Relaxed structures: YRhAl4Ge2

Films of YRhAl4Ge2 with (11-20) faces were cut to different thicknesses. Each has the bulk's composition, and bare surfaces. Indices refer to the conventional cell of the ordered crystal (R-3m). The in-plane lattice was held at the bulk's, and all atoms relaxed.

The (11-20) surface of YRhAl4Ge2 (R-3m), 4.1 Å film, relaxed in r2SCAN:
16
Lattice="10.7975 0.0163 0 -1.5636 6.9185 0 0 0 15.0426" pbc="T T F"
Ge 1.392 1.588 6.267
Ge 7.842 5.347 6.267
Al 4.035 1.996 6.43
Al 5.198 4.939 6.43
Rh 5.399 0.008 6.855
Y -0.782 3.459 6.869
Al 7.865 0.352 6.963
Al 1.369 6.582 6.963
Al 2.151 3.123 8.079
Al 7.083 3.812 8.079
Y 0 0 8.174
Rh 4.617 3.467 8.188
Al 5.98 1.48 8.613
Al 3.254 5.455 8.613
Ge 8.624 1.887 8.775
Ge 0.61 5.047 8.775

The (11-20) surface of YRhAl4Ge2 (R-3m), 4.1 Å film, relaxed in PBEsol:
16
Lattice="10.7011 0.0007 0 -1.5597 6.901 0 0 0 15.0426" pbc="T T F"
Ge 1.352 1.568 6.244
Ge 7.789 5.334 6.244
Al 4.001 1.989 6.412
Al 5.141 4.913 6.412
Rh 5.351 0 6.852
Y -0.78 3.45 6.875
Al 7.811 0.361 6.959
Al 1.33 6.541 6.959
Al 2.11 3.09 8.084
Al 7.031 3.811 8.084
Y 0 0 8.168
Rh 4.571 3.451 8.19
Al 5.921 1.462 8.631
Al 3.221 5.44 8.631
Ge 8.569 1.884 8.799
Ge 0.572 5.018 8.799

The (11-20) surface of YRhAl4Ge2 (R-3m), 6.1 Å film, relaxed in r2SCAN:
24
Lattice="10.7975 0.0163 0 -1.5636 6.9185 0 0 0 17.0852" pbc="T T F"
Ge 1.443 1.606 6.317
Ge 7.791 5.329 6.317
Rh 5.399 0.008 6.561
Al 7.874 0.443 6.621
Y -0.782 3.459 6.604
Al 1.36 6.492 6.621
Al 3.935 2.044 6.666
Al 5.299 4.891 6.666
Y 0 0 8.543
Al 5.94 1.309 8.543
Ge 8.579 1.946 8.543
Al 2.053 2.815 8.543
Rh 4.617 3.467 8.543
Al 7.181 4.12 8.543
Ge 0.655 4.989 8.543
Al 3.294 5.626 8.543
Al 3.935 2.044 10.419
Al 5.299 4.891 10.419
Rh 5.399 0.008 10.524
Al 7.874 0.443 10.464
Y -0.782 3.459 10.481
Al 1.36 6.492 10.464
Ge 1.443 1.606 10.768
Ge 7.791 5.329 10.768

The (11-20) surface of YRhAl4Ge2 (R-3m), 6.1 Å film, relaxed in PBEsol:
24
Lattice="10.7011 0.0007 0 -1.5597 6.901 0 0 0 17.0852" pbc="T T F"
Ge 1.397 1.582 6.308
Ge 7.744 5.32 6.308
Rh 5.351 0 6.559
Al 7.817 0.454 6.628
Y -0.78 3.45 6.608
Al 1.325 6.447 6.628
Al 3.906 2.036 6.65
Al 5.235 4.866 6.65
Y 0 0 8.543
Al 5.893 1.303 8.543
Ge 8.528 1.945 8.543
Al 2.009 2.78 8.543
Rh 4.571 3.451 8.543
Al 7.132 4.121 8.543
Ge 0.613 4.957 8.543
Al 3.248 5.599 8.543
Al 3.906 2.036 10.435
Al 5.235 4.866 10.435
Rh 5.351 0 10.526
Al 7.817 0.454 10.458
Y -0.78 3.45 10.477
Al 1.325 6.447 10.458
Ge 1.397 1.582 10.777
Ge 7.744 5.32 10.777

The (11-20) surface of YRhAl4Ge2 (R-3m), 8.2 Å film, relaxed in r2SCAN:
32
Lattice="10.7975 0.0163 0 -1.5636 6.9185 0 0 0 19.1279" pbc="T T F"
Ge 1.453 1.646 6.302
Ge 7.78 5.289 6.302
Al 3.999 2.098 6.549
Al 5.235 4.837 6.549
Rh 5.399 0.008 6.616
Y -0.782 3.459 6.722
Al 7.848 0.343 6.789
Al 1.386 6.592 6.789
Y 0 0 8.348
Al 2.146 2.9 8.472
Rh 4.617 3.467 8.472
Al 7.088 4.035 8.472
Al 5.916 1.329 8.579
Ge 8.593 1.958 8.594
Ge 0.641 4.977 8.594
Al 3.318 5.606 8.579
Ge 1.423 1.518 10.534
Al 4.1 2.147 10.549
Al 5.134 4.788 10.549
Ge 7.811 5.417 10.534
Rh 5.399 0.008 10.655
Al 7.869 0.576 10.655
Al 1.364 6.359 10.655
Y -0.782 3.459 10.78
Al 2.167 3.132 12.339
Al 7.067 3.802 12.339
Y 0 0 12.405
Rh 4.617 3.467 12.511
Al 6.017 1.378 12.579
Al 3.217 5.557 12.579
Ge 8.562 1.83 12.826
Ge 0.672 5.105 12.826

The (11-20) surface of YRhAl4Ge2 (R-3m), 8.2 Å film, relaxed in PBEsol:
32
Lattice="10.7011 0.0007 0 -1.5597 6.901 0 0 0 19.1279" pbc="T T F"
Ge 1.408 1.627 6.28
Ge 7.734 5.275 6.28
Al 3.976 2.083 6.522
Al 5.165 4.818 6.522
Rh 5.351 0 6.635
Y -0.78 3.45 6.735
Al 7.797 0.348 6.8
Al 1.345 6.553 6.8
Y 0 0 8.345
Al 2.104 2.869 8.455
Rh 4.571 3.451 8.463
Al 7.037 4.033 8.455
Al 5.877 1.32 8.594
Ge 8.541 1.957 8.622
Ge 0.6 4.945 8.622
Al 3.265 5.582 8.594
Ge 1.38 1.494 10.506
Al 4.045 2.132 10.534
Al 5.097 4.77 10.534
Ge 7.762 5.408 10.506
Rh 5.351 0 10.665
Al 7.817 0.582 10.673
Al 1.324 6.32 10.673
Y -0.78 3.45 10.783
Al 2.124 3.103 12.327
Al 7.017 3.799 12.327
Y 0 0 12.392
Rh 4.571 3.451 12.493
Al 5.945 1.368 12.606
Al 3.196 5.534 12.606
Ge 8.513 1.825 12.847
Ge 0.628 5.077 12.847

The (11-20) surface of YRhAl4Ge2 (R-3m), 10.2 Å film, relaxed in r2SCAN:
40
Lattice="10.7975 0.0163 0 -1.5636 6.9185 0 0 0 21.1705" pbc="T T F"
Ge 1.458 1.636 6.309
Ge 7.776 5.299 6.309
Rh 5.399 0.008 6.586
Al 3.978 2.082 6.598
Al 5.255 4.852 6.598
Al 7.85 0.387 6.689
Y -0.782 3.459 6.656
Al 1.383 6.547 6.689
Y 0 0 8.41
Al 5.929 1.348 8.531
Al 2.129 2.86 8.515
Rh 4.617 3.467 8.52
Al 7.105 4.075 8.515
Al 3.304 5.587 8.531
Ge 8.573 1.956 8.553
Ge 0.66 4.979 8.553
Rh 5.399 0.008 10.585
Al 7.852 0.539 10.585
Ge 1.418 1.516 10.585
Al 4.044 2.14 10.585
Y -0.782 3.459 10.585
Al 5.19 4.795 10.585
Ge 7.816 5.419 10.585
Al 1.382 6.396 10.585
Al 5.929 1.348 12.639
Ge 8.573 1.956 12.617
Ge 0.66 4.979 12.617
Al 3.304 5.587 12.639
Al 2.129 2.86 12.656
Rh 4.617 3.467 12.651
Al 7.105 4.075 12.656
Y 0 0 12.76
Al 7.85 0.387 14.481
Y -0.782 3.459 14.515
Al 1.383 6.547 14.481
Rh 5.399 0.008 14.585
Al 3.978 2.082 14.572
Al 5.255 4.852 14.572
Ge 1.458 1.636 14.861
Ge 7.776 5.299 14.861

The (11-20) surface of YRhAl4Ge2 (R-3m), 10.2 Å film, relaxed in PBEsol:
40
Lattice="10.7011 0.0007 0 -1.5597 6.901 0 0 0 21.1705" pbc="T T F"
Ge 1.413 1.617 6.299
Ge 7.729 5.284 6.299
Rh 5.351 0 6.588
Al 3.947 2.07 6.587
Al 5.195 4.832 6.587
Al 7.799 0.398 6.689
Y -0.78 3.45 6.672
Al 1.343 6.503 6.689
Y 0 0 8.416
Al 5.883 1.336 8.538
Al 2.083 2.83 8.512
Rh 4.571 3.451 8.523
Al 7.058 4.072 8.512
Al 3.259 5.566 8.538
Ge 8.519 1.947 8.568
Ge 0.622 4.955 8.568
Rh 5.351 0 10.585
Al 7.797 0.537 10.585
Ge 1.369 1.494 10.585
Al 3.995 2.129 10.585
Y -0.78 3.45 10.585
Al 5.147 4.773 10.585
Ge 7.773 5.408 10.585
Al 1.344 6.365 10.585
Al 5.883 1.336 12.633
Ge 8.519 1.947 12.602
Rh 4.571 3.451 12.648
Ge 0.622 4.955 12.602
Al 3.259 5.566 12.633
Al 2.083 2.83 12.659
Al 7.058 4.072 12.659
Y 0 0 12.754
Al 7.799 0.398 14.481
Y -0.78 3.45 14.499
Al 1.343 6.503 14.481
Rh 5.351 0 14.583
Al 3.947 2.07 14.583
Al 5.195 4.832 14.583
Ge 1.413 1.617 14.872
Ge 7.729 5.284 14.872
